Relaxed structures from a DFT study of an As dangling bond (backed by one Al, one Ga and one In) near the interface of Al2O3 on As-terminated In0.5Ga0.5As(001)

They can include metastable forms and reference structures, such as a clean host or a free molecule. Learned potentials proposed many of the starting structures, and made any amorphous part.

A reaction's end (Al58As56FGa24H4In24O81, net moment 1 μB), relaxed in r2SCAN:
248
Lattice="11.849 0 0 0 11.7451 0 -0.5169 -0.4714 31.2563" pbc="T T T"
As 0.892 0.702 0.228
As 7.965 2.061 0.222
As 4.148 4.721 0.236
As 8.124 7.758 0.253
As 10.668 4.862 0.428
H 5.258 5.746 0.41
As 0.692 6.527 0.529
As 3.452 9.337 0.647
As 9.618 9.711 0.626
In 5.795 8.737 1.546
In 11.815 2.757 1.554
Ga 2.646 11.467 1.596
Ga 8.539 0.015 1.734
In 5.746 2.94 1.676
Ga 2.643 5.73 1.927
Ga 9.014 5.957 1.868
In 11.702 8.636 1.896
As 4.12 1.306 2.995
As 10.1 1.394 3.106
As 7.406 4.422 3.106
As 4.21 7.206 3.191
As 7.272 10.182 3.197
As 1.434 4.112 3.294
As 1.413 10.145 3.316
As 10.15 7.301 3.516
In 5.677 -0.067 4.625
Ga 8.713 2.842 4.57
Ga 2.875 2.727 4.665
In 5.744 5.728 4.689
Ga 2.834 8.653 4.678
In 11.608 11.639 4.668
In 11.741 5.653 4.765
Ga 8.671 8.767 4.763
As 1.455 1.302 6.121
As 7.345 1.375 6.067
As 4.199 4.206 6.15
As 10.05 4.237 6.15
As 4.159 10.165 6.137
As 1.482 7.19 6.156
As 7.317 7.236 6.157
As 10.065 10.191 6.195
Ga 8.7 -0.071 7.581
In 5.795 2.785 7.64
In 11.711 2.789 7.582
Ga 2.829 5.707 7.581
Ga 8.708 5.762 7.591
In 5.754 8.718 7.633
In 11.701 8.669 7.602
Ga 2.795 11.597 7.617
As 10.098 1.336 9.044
As 1.451 4.274 9.047
As 4.172 7.181 9.042
As 4.175 1.315 9.091
As 7.367 4.301 9.087
As 10.082 7.212 9.07
As 1.446 10.134 9.087
As 7.37 10.203 9.066
In -0.156 -0.12 10.53
Ga 2.809 2.814 10.518
Ga 8.765 2.82 10.492
In 11.671 5.708 10.518
Ga 2.819 8.623 10.511
Ga 8.737 8.733 10.522
In 5.798 -0.112 10.587
In 5.742 5.753 10.56
As 1.411 1.4 11.981
As 7.414 1.419 12.005
As 4.169 4.249 12.033
As 10.127 4.2 12.009
As 1.427 7.165 11.966
As 7.349 7.262 11.97
As 4.222 10.064 11.956
As 10.117 10.176 12.021
Ga 2.834 -0.143 13.263
Ga 8.709 5.725 13.316
In -0.114 8.667 13.446
Ga 8.807 -0.005 13.466
In 5.843 2.864 13.537
Ga 2.723 5.671 13.46
In -0.15 2.789 13.614
In 5.808 8.685 13.565
As 4.212 1.227 14.743
As 10.088 7.083 14.781
As 1.471 10.265 14.769
As 4.055 7.161 14.88
As 7.484 10.281 14.892
As 7.417 4.449 14.983
As 1.447 4.242 15.121
As 10.128 1.345 15.173
Ga 8.977 8.763 16.156
Ga 2.909 8.902 16.23
In 5.731 -0.135 16.396
Ga 2.847 2.492 16.354
In 5.623 5.774 16.438
Ga 8.697 2.95 16.51
In -0.251 5.776 16.486
In -0.048 -0.232 16.575
As 0.849 7.973 17.459
As 6.598 8.021 17.547
As 2.163 0.559 17.736
As 6.909 1.875 17.731
As 4.591 3.634 17.657
As 4.673 9.66 17.843
As 10.727 9.427 17.855
H 7.602 9.715 18.015
As 10.005 4.585 18.255
F 8.027 10.569 18.339
H 1.171 7.698 18.914
Al 3.031 3.958 19.413
O 1.436 4.706 19.75
O 9.755 -0.169 19.809
O 6.882 5.898 19.846
O 0.015 2.064 19.868
Al -0.145 3.843 19.871
Al 1.551 1.088 20.002
Al 8.646 5.746 20.003
Al 6.886 7.836 19.981
Al 7.402 1.827 20.11
Al 8.351 10.682 20.274
O 4.503 0.314 20.425
Al 10.392 1.248 20.418
O 8.754 7.519 20.44
O 6.901 9.568 20.358
O 2.772 2.468 20.465
O 9.058 2.455 20.476
O 3.823 5.151 20.556
Al 5.661 10.826 20.711
O 7.167 0.197 20.781
O 6.01 2.779 20.775
Al 4.428 1.919 20.875
Al 5.47 5.713 20.883
Al 2.144 5.851 21.044
O 5.429 7.472 21.126
O 1.066 -0.06 21.223
O 2.628 7.535 21.407
O 11.175 3.852 21.625
O 8.738 4.982 21.628
O 0.387 6.396 21.588
Al 9.78 8.32 21.73
O -0.332 8.898 21.821
O 9.12 9.982 21.813
Al 4.138 8.309 22.034
Al 9.304 3.342 22.064
O 4.723 10.018 22.062
O 10.438 1.057 22.242
Al 0.635 10.424 22.296
O 6.211 5.103 22.416
Al 1.062 7.879 22.362
Al 6.148 3.305 22.509
O 1.993 4.815 22.537
O 4.315 2.672 22.555
O 7.782 2.535 22.684
Al 0.176 5.029 22.651
Al 7.864 5.899 22.923
Al 9.753 11.225 22.881
Al 2.714 3.315 22.977
O 9.209 7.187 23.023
O 1.905 9.442 23.004
Al 11.378 2.063 23.386
O 1.241 2.482 23.41
Al 4.781 10.971 23.603
O 5.873 0.759 23.707
O 4.062 7.714 23.738
O 11.316 10.85 23.652
O 10.068 3.185 23.752
O 8.482 -0.052 23.979
Al 7.477 1.42 24.017
O 1.221 7.356 24.075
O 3.525 0.513 24.159
O 6.052 3.161 24.34
O -0.366 5.225 24.338
O 7.019 7.018 24.275
O 8.234 4.874 24.388
O 6.137 10.025 24.387
Al 4.624 1.925 24.482
Al 2.552 8.605 24.549
O 3.218 3.305 24.733
Al 8.755 7.568 24.722
Al 5.335 7.183 24.825
O 9.027 9.23 24.879
O 3.753 9.966 24.855
O -0.135 1.427 25.027
Al 9.909 4.532 25.02
Al 7.766 10.353 24.975
Al 6.625 4.638 25.127
Al -0.226 -0.304 25.294
Al 1.459 2.352 25.309
O 5.064 5.484 25.33
Al 0.815 6.165 25.314
Al 2.975 -0.327 25.683
O 7.907 1.654 25.779
O 1.268 10.71 25.844
Al 3.58 4.62 25.904
O 9.625 6.614 25.925
O 2.438 5.889 25.965
Al 5.324 9.864 26.008
O 2.419 1.255 26.332
O 4.934 1.925 26.295
O 0.94 3.63 26.334
O 5.304 8.102 26.346
O 2.214 8.432 26.314
O 10.277 0.002 26.445
O 9.824 3.503 26.476
Al 9.56 1.685 26.554
O 7.067 10.301 26.611
Al 6.563 2.302 26.754
O 6.792 4.072 26.768
O 0.285 6.713 26.913
O 4.362 11.077 26.907
Al 10.534 7.471 27.235
O 11.102 9.181 27.24
Al 1.085 9.522 27.307
O 3.498 3.819 27.512
Al 2.114 6.974 27.496
Al 3.488 1.992 27.577
Al 10.6 10.775 27.932
Al 1.071 3.613 28.057
Al 5.174 7.599 28.069
Al 7.689 9.964 28.234
O 9.384 1.892 28.34
Al 9.668 3.681 28.312
O 3.805 6.496 28.259
O 8.423 8.387 28.257
O 0.445 11.079 28.337
O 6.9 1.966 28.414
Al 6.731 4.82 28.366
O 6.558 6.558 28.449
O 1.842 2.088 28.668
O 1.652 5.259 28.748
O 1.74 8.43 28.654
O 9.046 11.053 28.709
Al 4.739 11.171 28.671
O 11.322 4.058 28.751
O 8.435 4.881 28.791
O 10.323 6.707 28.846
O 4.67 9.128 28.816
O 4.455 1.293 28.931
Al 3.589 4.868 29.02
O 6.544 11.104 29.038
Al 8.425 6.824 29.104
Al 8.008 0.753 29.182
O 5.422 4.053 29.245
O 2.95 11.013 29.208
Al 1.515 0.406 29.35
Al -0.117 5.691 29.404
Al 3.016 9.253 29.591
Al 5.687 2.309 29.697
H 9.539 9.428 30.455

A reaction's end (Al58As56FGa24H4In24O81, net moment 1 μB), relaxed in r2SCAN:
248
Lattice="11.849 0 0 0 11.7451 0 -0.5169 -0.4714 31.2563" pbc="T T T"
As 0.875 0.697 0.209
As 7.978 2.04 0.181
As 4.163 4.754 0.248
As 8.114 7.769 0.235
As 10.673 4.897 0.45
H 5.272 5.778 0.421
As 0.699 6.558 0.553
As 3.433 9.339 0.631
As 9.611 9.716 0.613
In 11.81 2.764 1.537
In 5.781 8.754 1.53
In 5.755 2.949 1.649
Ga 2.635 11.474 1.58
Ga 8.534 0.022 1.713
Ga 2.647 5.749 1.934
Ga 9.004 5.982 1.872
In 11.687 8.661 1.902
As 4.115 1.323 2.977
As 10.09 1.406 3.095
As 7.401 4.432 3.097
As 4.205 7.23 3.196
As 7.258 10.199 3.185
As 1.429 4.122 3.286
As 1.407 10.164 3.316
As 10.135 7.327 3.524
In 5.664 -0.051 4.614
Ga 8.705 2.857 4.562
Ga 2.87 2.74 4.655
In 5.737 5.74 4.679
Ga 2.823 8.67 4.68
In 11.597 11.659 4.661
In 11.733 5.667 4.753
Ga 8.651 8.793 4.762
As 1.443 1.32 6.117
As 7.327 1.396 6.065
As 4.188 4.225 6.146
As 10.037 4.258 6.144
As 4.144 10.187 6.136
As 1.468 7.205 6.156
As 7.299 7.256 6.154
As 10.047 10.219 6.193
Ga 8.681 -0.043 7.581
In 5.779 2.807 7.642
In 11.696 2.809 7.573
Ga 2.818 5.721 7.581
Ga 8.695 5.787 7.584
In 5.731 8.732 7.631
In 11.68 8.691 7.591
Ga 2.775 11.614 7.614
As 10.08 1.37 9.047
As 1.432 4.29 9.047
As 4.147 1.337 9.09
As 7.355 4.329 9.086
As 4.149 7.2 9.053
As 10.065 7.239 9.067
As 1.416 10.156 9.087
As 7.35 10.223 9.061
In 11.667 -0.092 10.532
Ga 2.774 2.822 10.525
Ga 8.758 2.863 10.5
In 11.661 5.737 10.507
Ga 2.774 8.636 10.512
Ga 8.717 8.762 10.519
In 5.772 -0.092 10.574
In 5.74 5.785 10.566
As 4.178 10.089 11.936
As 1.363 1.42 12.014
As 7.4 1.44 11.984
As 4.143 4.27 12.01
As 10.124 4.253 12.028
As 1.375 7.195 11.992
As 7.354 7.294 11.985
As 10.092 10.208 12.03
Ga 2.77 -0.162 13.269
Ga 2.7 5.681 13.44
Ga 8.758 5.806 13.358
Ga 8.779 0.027 13.465
In 5.815 2.877 13.491
In -0.189 8.681 13.487
In 5.775 8.729 13.532
In -0.187 2.838 13.658
As 4.205 1.214 14.691
As 4.06 7.159 14.825
As 1.452 10.222 14.805
As 7.4 4.466 14.92
As 10.007 7.201 14.923
As 7.401 10.361 14.878
As 1.439 4.295 15.147
As 10.031 1.412 15.214
Ga 2.863 2.501 16.259
Ga 2.903 8.809 16.25
Ga 8.617 8.79 16.306
In 5.662 -0.136 16.41
In 5.698 5.856 16.362
In -0.01 -0.091 16.505
In -0.181 5.936 16.55
Ga 8.604 3.066 16.555
As 10.689 9.483 17.534
As 4.683 3.651 17.562
As 6.582 8.012 17.563
As 2.191 0.607 17.686
As 6.641 2.011 17.765
As 1.192 7.825 17.754
As 4.68 9.639 17.826
As 9.995 4.626 18.218
F 8.353 10.972 18.638
H 2.114 7.03 18.715
H 10.485 9.699 19.012
Al 3.084 3.896 19.429
O 1.472 4.643 19.68
O -0.017 2.063 19.796
Al -0.145 3.853 19.819
O 6.854 5.859 19.808
Al 1.533 1.096 19.935
Al 8.612 5.689 20.008
Al 6.892 7.814 19.977
Al 7.307 1.803 20.166
O 6.828 9.549 20.268
Al 8.295 10.622 20.323
O 4.46 0.282 20.414
O 2.775 2.418 20.414
O 8.996 2.381 20.386
Al 10.423 1.309 20.527
O 3.823 5.127 20.523
O 8.724 7.458 20.45
O 9.897 -0.311 20.677
Al 5.626 10.795 20.681
O 7.121 0.176 20.835
O 5.917 2.748 20.819
Al 5.461 5.695 20.869
Al 4.362 1.848 20.979
Al 2.13 5.835 20.996
O 1.025 -0.043 21.136
O 5.43 7.45 21.105
O 2.637 7.511 21.403
O 11.153 3.907 21.549
O 0.393 6.408 21.526
O 8.681 4.903 21.61
Al 9.715 8.261 21.785
O 11.454 8.897 21.803
Al 4.146 8.288 22.014
O 8.857 9.772 21.95
O 4.709 10.001 22.046
Al 9.323 3.269 22.065
Al 0.586 10.446 22.218
O 10.361 1.416 22.328
Al 1.05 7.9 22.304
O 6.173 5.09 22.403
Al 6.113 3.3 22.534
O 1.932 4.76 22.486
Al 9.701 11.281 22.544
O 4.221 2.662 22.599
Al 0.118 5.07 22.618
O 7.757 2.527 22.664
Al 7.835 5.851 22.914
O 1.864 9.477 22.939
O 9.245 7.064 23.045
Al 2.645 3.319 23.091
O 11.257 11.012 23.479
Al 11.295 2.204 23.561
O 1.19 2.444 23.57
Al 4.782 10.972 23.579
O 5.86 0.776 23.67
O 4.05 7.717 23.721
O 8.519 -0.088 23.845
O 10.044 3.395 23.78
Al 7.504 1.352 23.958
O 1.23 7.389 24.021
O 3.519 0.518 24.155
O 6.994 7.075 24.2
O 5.993 3.18 24.338
O -0.336 5.284 24.331
O 6.154 10.044 24.35
O 8.155 4.912 24.426
Al 4.612 1.924 24.494
Al 2.539 8.637 24.492
Al 8.726 7.518 24.708
O 3.199 3.322 24.801
Al 5.334 7.204 24.804
O 3.75 9.97 24.813
O 9.054 9.153 24.934
Al 7.828 10.323 24.886
Al 9.873 4.701 25.078
Al -0.339 -0.324 25.189
O -0.357 1.502 25.195
Al 6.581 4.616 25.155
Al 0.823 6.231 25.281
Al 1.41 2.341 25.423
O 5.059 5.516 25.356
Al 2.953 -0.343 25.653
O 7.958 1.655 25.696
O 1.195 10.734 25.737
Al 3.578 4.647 25.941
O 9.62 6.536 25.907
O 2.422 5.904 25.96
Al 5.365 9.881 25.974
O 4.954 1.892 26.295
O 5.313 8.12 26.331
O 2.189 8.464 26.263
O 10.188 -0.112 26.376
O 2.41 1.224 26.359
Al 9.68 1.694 26.427
O 0.914 3.62 26.419
O 9.813 3.56 26.461
O 7.11 10.312 26.545
Al 6.61 2.257 26.708
O 6.769 4.035 26.778
O 0.275 6.736 26.888
O 4.356 11.049 26.881
Al 10.507 7.464 27.234
O 11.1 9.159 27.236
Al 1.061 9.539 27.255
O 3.519 3.817 27.528
Al 2.094 7.007 27.467
Al 3.512 1.984 27.58
Al 10.596 10.762 27.881
Al 5.162 7.59 28.048
Al 1.048 3.591 28.131
O 9.437 1.847 28.242
O 3.779 6.494 28.24
O 8.45 8.336 28.179
Al 7.719 9.933 28.164
Al 9.658 3.651 28.268
O 0.446 11.094 28.277
O 6.94 1.928 28.373
Al 6.719 4.792 28.37
O 6.54 6.536 28.438
O 1.734 8.45 28.612
Al 4.749 11.14 28.643
O 1.864 2.078 28.694
O 9.067 11.003 28.708
O 11.292 4.024 28.804
O 8.427 4.853 28.787
O 1.631 5.229 28.794
O 10.318 6.678 28.84
O 4.659 9.111 28.811
O 4.482 1.263 28.916
Al 3.559 4.872 29.03
O 6.561 11.057 28.98
Al 8.054 0.721 29.118
Al 8.419 6.794 29.083
O 2.95 11.009 29.19
Al 1.514 0.39 29.329
O 5.436 4.013 29.267
Al -0.148 5.66 29.445
Al 3.004 9.253 29.57
Al 5.729 2.269 29.659
H 9.538 9.435 30.445

A reaction's end (Al58As56FGa24H3In24O81), relaxed in r2SCAN:
247
Lattice="11.849 0 0 0 11.7451 0 -0.5169 -0.4714 31.2563" pbc="T T T"
As 0.893 0.692 0.207
As 7.997 2.033 0.183
As 8.127 7.76 0.236
As 4.179 4.747 0.251
H 5.289 5.772 0.425
As 10.685 4.888 0.452
As 0.712 6.548 0.554
As 3.449 9.334 0.632
As 9.622 9.708 0.619
In -0.025 2.756 1.541
In 5.795 8.747 1.537
Ga 2.649 11.468 1.582
Ga 8.548 0.016 1.719
In 5.771 2.942 1.652
Ga 2.661 5.742 1.936
Ga 9.017 5.975 1.874
In 11.702 8.653 1.904
As 4.128 1.318 2.981
As 10.103 1.4 3.102
As 7.413 4.427 3.101
As 4.215 7.225 3.203
As 7.271 10.193 3.192
As 1.44 4.117 3.291
As 1.419 10.16 3.318
As 10.147 7.321 3.525
In 5.674 -0.055 4.62
Ga 8.716 2.852 4.568
Ga 2.881 2.735 4.659
In 5.748 5.734 4.684
Ga 2.832 8.667 4.686
In 11.609 11.651 4.667
In 11.742 5.662 4.758
Ga 8.665 8.786 4.768
As 1.454 1.316 6.122
As 7.336 1.392 6.071
As 4.153 10.185 6.143
As 4.198 4.22 6.153
As 10.046 4.255 6.151
As 1.472 7.205 6.162
As 7.311 7.25 6.159
As 10.059 10.212 6.202
Ga 8.69 -0.049 7.586
In 11.705 2.804 7.577
Ga 2.824 5.72 7.582
Ga 8.702 5.783 7.594
In 5.743 8.728 7.634
In 11.689 8.685 7.61
Ga 2.784 11.612 7.623
In 5.788 2.801 7.653
As 1.438 4.29 9.047
As 4.154 1.335 9.105
As 10.089 1.364 9.051
As 7.362 4.325 9.099
As 4.157 7.199 9.052
As 10.066 7.235 9.085
As 1.429 10.156 9.102
As 7.356 10.22 9.067
In 11.671 -0.096 10.543
Ga 2.778 2.831 10.53
Ga 8.765 2.853 10.507
In 11.663 5.726 10.517
Ga 2.795 8.635 10.522
Ga 8.715 8.761 10.536
In 5.778 -0.102 10.586
In 5.737 5.782 10.57
As 1.365 1.433 12.016
As 7.403 1.435 11.991
As 10.129 4.237 12.039
As 4.143 4.274 12.028
As 1.39 7.188 11.985
As 7.329 7.298 11.997
As 4.199 10.077 11.965
As 10.093 10.208 12.041
Ga 2.785 -0.144 13.256
Ga 8.733 5.792 13.338
Ga 8.773 0.026 13.482
In 5.816 2.872 13.497
Ga 2.703 5.694 13.457
In -0.171 8.673 13.473
In 5.783 8.722 13.601
In -0.186 2.824 13.686
As 4.218 1.204 14.701
As 1.435 10.262 14.775
As 7.393 4.464 14.925
As 4.014 7.171 14.894
As 10.004 7.187 14.868
As 7.468 10.329 14.929
As 10.04 1.384 15.235
As 1.451 4.293 15.169
Ga 2.858 2.461 16.281
Ga 8.83 8.827 16.349
Ga 2.883 8.916 16.259
In 5.689 -0.155 16.41
In 5.715 5.872 16.384
Ga 8.591 3.029 16.535
In 11.559 5.85 16.496
In -0.094 -0.222 16.561
As 0.8 8.039 17.517
As 6.654 8.023 17.538
As 4.69 3.639 17.554
As 2.152 0.568 17.669
As 6.641 1.998 17.771
As 4.702 9.621 17.843
As 10.672 9.507 17.94
As 9.99 4.575 18.231
F 8.407 10.963 18.614
H 1.142 7.733 18.961
Al 3.111 3.89 19.429
O 1.506 4.667 19.667
O 0.017 2.065 19.802
Al -0.111 3.854 19.818
O 6.866 5.837 19.795
Al 1.557 1.08 19.926
Al 8.62 5.67 20.008
Al 6.913 7.804 19.956
Al 7.336 1.793 20.167
O 6.865 9.542 20.25
Al 8.347 10.601 20.302
O 4.502 0.272 20.418
O 2.8 2.407 20.401
O 9.023 2.376 20.384
Al 10.453 1.307 20.526
O 3.847 5.115 20.532
O 8.732 7.432 20.459
O 9.929 -0.312 20.678
Al 5.671 10.788 20.684
O 7.168 0.16 20.822
O 5.944 2.737 20.821
Al 5.487 5.687 20.87
Al 4.388 1.839 20.974
Al 2.161 5.811 21.026
O 1.059 -0.05 21.14
O 5.454 7.443 21.094
O 2.661 7.5 21.383
O 11.178 3.908 21.542
O 0.426 6.394 21.537
O 8.701 4.888 21.61
Al 9.744 8.248 21.768
O 11.485 8.883 21.806
O 8.889 9.76 21.94
Al 4.172 8.281 22.005
O 4.745 9.99 22.043
Al 9.35 3.258 22.065
Al 0.611 10.436 22.213
O 10.385 1.416 22.328
Al 1.076 7.891 22.306
O 6.198 5.083 22.404
Al 6.141 3.292 22.534
O 1.951 4.736 22.498
Al 9.725 11.271 22.536
O 4.242 2.649 22.596
Al 0.134 5.059 22.627
O 7.784 2.517 22.666
Al 7.863 5.846 22.912
O 1.895 9.466 22.934
O 9.28 7.054 23.042
Al 2.667 3.296 23.1
O 11.282 11.007 23.474
Al 11.317 2.19 23.569
O 1.212 2.423 23.58
Al 4.81 10.961 23.577
O 5.887 0.766 23.668
O 4.077 7.706 23.711
O 8.546 -0.1 23.841
O 10.076 3.394 23.778
Al 7.531 1.339 23.956
O 1.264 7.378 24.02
O 3.547 0.506 24.156
O 7.024 7.072 24.193
O 6.016 3.17 24.336
O -0.311 5.279 24.338
O 8.18 4.905 24.426
O 6.182 10.034 24.35
Al 4.64 1.912 24.495
Al 2.568 8.627 24.49
Al 8.757 7.511 24.701
O 3.227 3.308 24.805
Al 5.363 7.196 24.797
O 3.777 9.958 24.81
O 9.085 9.145 24.934
Al 7.857 10.313 24.887
Al 9.897 4.695 25.082
Al -0.32 -0.339 25.188
O -0.343 1.49 25.204
Al 6.607 4.605 25.154
Al 0.851 6.225 25.283
Al 1.43 2.325 25.432
O 5.086 5.508 25.352
Al 2.978 -0.356 25.652
O 7.985 1.644 25.695
O 1.218 10.723 25.734
Al 3.607 4.637 25.941
O 9.645 6.529 25.906
O 2.448 5.892 25.963
Al 5.392 9.871 25.974
O 4.981 1.878 26.295
O 5.339 8.109 26.327
O 2.215 8.453 26.261
O 10.209 -0.129 26.376
O 2.435 1.21 26.362
Al 9.709 1.682 26.426
O 0.936 3.607 26.424
O 9.836 3.551 26.462
O 7.137 10.301 26.545
Al 6.637 2.245 26.708
O 6.792 4.024 26.777
O 0.301 6.727 26.889
O 4.381 11.036 26.88
Al 10.532 7.454 27.234
O 11.125 9.149 27.237
Al 1.086 9.528 27.253
O 3.546 3.807 27.528
Al 2.121 6.996 27.469
Al 3.538 1.974 27.58
Al 10.621 10.751 27.883
Al 5.188 7.579 28.045
Al 1.072 3.581 28.136
O 9.464 1.835 28.241
O 3.805 6.483 28.24
O 8.473 8.327 28.182
Al 7.744 9.924 28.165
Al 9.683 3.641 28.269
O 0.471 11.084 28.276
O 6.967 1.919 28.374
Al 6.744 4.78 28.369
O 6.565 6.524 28.435
O 1.761 8.441 28.611
Al 4.775 11.13 28.642
O 1.89 2.069 28.696
O 9.093 10.993 28.711
O 11.316 4.014 28.808
O 8.451 4.842 28.787
O 1.656 5.221 28.794
O 10.341 6.667 28.839
O 4.684 9.1 28.811
O 4.508 1.252 28.916
Al 3.587 4.861 29.031
O 6.586 11.049 28.98
Al 8.081 0.712 29.119
Al 8.441 6.784 29.083
O 2.976 11 29.191
Al 1.539 0.38 29.33
O 5.46 4.004 29.269
Al -0.123 5.653 29.444
Al 3.029 9.243 29.57
Al 5.755 2.259 29.659
H 9.545 9.436 30.451

A reaction's end (Al58As56FGa24H4In24O81, net moment 1 μB), relaxed in HSE06:
248
Lattice="11.849 0 0 0 11.7451 0 -0.5169 -0.4714 31.2563" pbc="T T T"
As 0.891 0.7 0.23
As 7.968 2.077 0.212
As 4.169 4.728 0.229
As 8.125 7.764 0.268
As 10.67 4.852 0.417
H 5.271 5.76 0.409
As 0.68 6.515 0.522
As 9.614 9.705 0.636
As 3.443 9.324 0.651
In 5.791 8.741 1.544
In 11.816 2.755 1.551
Ga 2.651 11.467 1.593
Ga 8.537 0.018 1.729
In 5.744 2.935 1.663
Ga 2.643 5.731 1.91
Ga 9.014 5.945 1.862
In 11.704 8.627 1.885
As 4.127 1.305 2.991
As 10.101 1.393 3.1
As 7.399 4.413 3.098
As 4.213 7.204 3.18
As 7.267 10.182 3.19
As 1.43 4.115 3.284
As 1.408 10.14 3.304
As 10.155 7.295 3.506
Ga 8.71 2.838 4.566
In 5.676 11.673 4.623
Ga 2.871 2.724 4.658
In 5.741 5.724 4.678
Ga 2.83 8.648 4.67
In 11.605 11.63 4.657
In 11.74 5.65 4.758
Ga 8.669 8.761 4.754
As 1.445 1.296 6.113
As 7.339 1.369 6.064
As 4.201 4.204 6.142
As 10.053 4.234 6.145
As 7.311 7.23 6.149
As 4.158 10.161 6.131
As 1.475 7.186 6.152
As 10.067 10.185 6.187
Ga 8.697 -0.079 7.578
In 5.791 2.781 7.633
In 11.707 2.783 7.577
Ga 2.826 5.702 7.578
Ga 8.706 5.757 7.587
In 5.751 8.71 7.625
In 11.697 8.664 7.597
Ga 2.791 11.593 7.612
As 10.1 1.33 9.042
As 1.442 4.268 9.044
As 4.173 7.177 9.039
As 4.176 1.311 9.087
As 7.359 4.294 9.083
As 10.084 7.208 9.067
As 1.437 10.128 9.084
As 7.363 10.193 9.062
In -0.161 -0.127 10.529
Ga 2.806 2.809 10.516
Ga 8.76 2.812 10.491
In 11.669 5.704 10.515
Ga 2.814 8.618 10.51
Ga 8.733 8.725 10.521
In 5.795 -0.119 10.58
In 5.738 5.746 10.555
As 1.403 1.393 11.979
As 7.406 1.408 12.004
As 4.171 4.243 12.032
As 10.128 4.195 12.007
As 1.419 7.158 11.968
As 7.339 7.253 11.97
As 4.224 10.059 11.954
As 10.117 10.168 12.023
Ga 2.833 -0.148 13.261
Ga 8.702 5.714 13.316
In -0.118 8.659 13.448
Ga 8.802 -0.016 13.469
In 5.839 2.855 13.534
Ga 2.721 5.664 13.462
In -0.153 2.785 13.61
In 5.8 8.675 13.562
As 4.207 1.227 14.747
As 10.084 7.075 14.782
As 1.471 10.254 14.768
As 4.058 7.153 14.884
As 7.466 10.269 14.894
As 7.409 4.435 14.986
As 1.438 4.234 15.122
As 10.134 1.336 15.17
Ga 8.965 8.753 16.155
Ga 2.907 8.893 16.234
In 5.717 -0.14 16.392
Ga 2.838 2.487 16.362
In 5.619 5.763 16.441
Ga 8.699 2.937 16.51
In -0.255 5.772 16.482
In -0.038 -0.238 16.566
As 0.831 7.973 17.445
As 6.589 8.004 17.543
As 2.175 0.535 17.738
As 6.895 1.874 17.731
As 4.601 3.616 17.661
As 10.725 9.431 17.836
As 4.685 9.648 17.841
H 7.589 9.765 18.005
As 10.021 4.564 18.254
F 8.017 10.589 18.327
H 1.15 7.697 18.898
Al 3.047 3.943 19.427
O 9.756 -0.189 19.803
O 1.453 4.689 19.761
O 0.028 2.04 19.871
Al -0.126 3.819 19.876
O 6.898 5.897 19.855
Al 1.565 1.063 20.012
Al 8.662 5.741 19.999
Al 6.894 7.827 19.978
Al 7.414 1.81 20.111
Al 8.355 10.676 20.285
O 4.512 0.305 20.436
Al 10.406 1.217 20.416
O 8.767 7.511 20.44
O 6.911 9.561 20.352
O 9.075 2.427 20.477
O 2.789 2.454 20.484
O 3.841 5.145 20.561
Al 5.666 10.814 20.71
O 7.169 0.184 20.781
O 6.03 2.765 20.785
Al 4.449 1.91 20.881
Al 5.486 5.709 20.889
Al 2.16 5.841 21.051
O 5.439 7.466 21.137
O 1.058 -0.085 21.227
O 2.634 7.526 21.413
O 11.2 3.827 21.628
O 8.775 4.957 21.611
O 0.405 6.37 21.601
Al 9.758 8.313 21.747
O -0.348 8.867 21.84
O 9.119 9.979 21.822
Al 4.143 8.303 22.041
Al 9.329 3.313 22.058
O 4.731 10.013 22.068
O 10.453 1.019 22.236
Al 0.618 10.4 22.298
O 6.244 5.09 22.411
Al 1.062 7.858 22.369
Al 6.171 3.29 22.521
O 2.024 4.813 22.543
O 4.343 2.669 22.56
O 7.803 2.521 22.689
Al 0.209 4.996 22.659
Al 7.9 5.841 22.912
Al 9.751 11.208 22.902
Al 2.74 3.307 22.961
O 9.131 7.191 23.029
O 1.895 9.427 23.001
Al 11.42 2.024 23.354
O 1.263 2.492 23.378
Al 4.783 10.976 23.609
O 5.887 0.768 23.727
O 10.106 3.13 23.737
O 4.058 7.717 23.746
O 11.31 10.823 23.667
O 8.483 -0.061 23.997
Al 7.492 1.422 24.032
O 1.215 7.35 24.083
O 3.546 0.519 24.166
O -0.361 5.209 24.34
O 6.078 3.191 24.352
O 8.296 4.831 24.364
O 6.987 6.859 24.4
O 6.124 10.02 24.392
Al 4.643 1.938 24.492
Al 2.54 8.608 24.551
O 3.216 3.292 24.725
Al 8.721 7.528 24.754
Al 5.285 7.156 24.863
O 8.974 9.196 24.855
O 3.745 9.968 24.855
O -0.064 1.396 24.983
Al 9.942 4.45 24.993
Al 7.748 10.343 24.975
Al 6.638 4.734 25.094
Al -0.205 -0.307 25.298
Al 1.49 2.345 25.288
O 5.008 5.464 25.337
Al 0.799 6.173 25.328
Al 2.985 -0.323 25.687
O 7.909 1.662 25.788
Al 3.543 4.603 25.909
O 1.282 10.708 25.853
O 2.417 5.887 25.978
O 9.625 6.646 25.957
Al 5.316 9.859 26.012
O 2.436 1.254 26.334
O 4.938 1.958 26.299
O 0.961 3.614 26.321
O 2.204 8.43 26.31
O 10.307 0.036 26.45
O 5.281 8.102 26.359
O 9.844 3.478 26.477
Al 9.538 1.683 26.586
O 7.059 10.284 26.611
Al 6.566 2.371 26.723
O 6.811 4.136 26.738
O 0.281 6.726 26.931
O 4.368 11.081 26.905
O 11.102 9.201 27.241
Al 10.531 7.492 27.25
Al 1.088 9.526 27.31
O 3.475 3.819 27.522
Al 2.114 6.982 27.497
Al 3.49 1.995 27.58
Al 10.61 10.794 27.935
Al 1.091 3.616 28.044
Al 5.17 7.608 28.086
Al 7.692 9.978 28.233
Al 9.674 3.694 28.317
O 3.802 6.506 28.268
O 8.43 8.407 28.284
O 0.453 11.081 28.344
O 9.377 1.909 28.36
O 6.902 2.001 28.383
Al 6.739 4.847 28.351
O 6.56 6.58 28.462
O 1.844 2.086 28.667
O 11.333 4.069 28.731
O 1.656 5.262 28.75
O 1.754 8.445 28.65
O 9.045 11.078 28.687
Al 4.745 11.185 28.666
O 8.44 4.898 28.784
O 4.68 9.142 28.826
O 4.463 1.303 28.928
O 10.326 6.723 28.858
Al 3.589 4.877 29.018
O 6.551 11.127 29.026
Al 8.43 6.839 29.115
Al 7.992 0.772 29.165
O 5.427 4.073 29.221
O 2.964 11.026 29.216
Al 1.523 0.411 29.354
Al -0.11 5.698 29.387
Al 3.025 9.267 29.596
Al 5.696 2.332 29.671
H 9.518 9.436 30.462
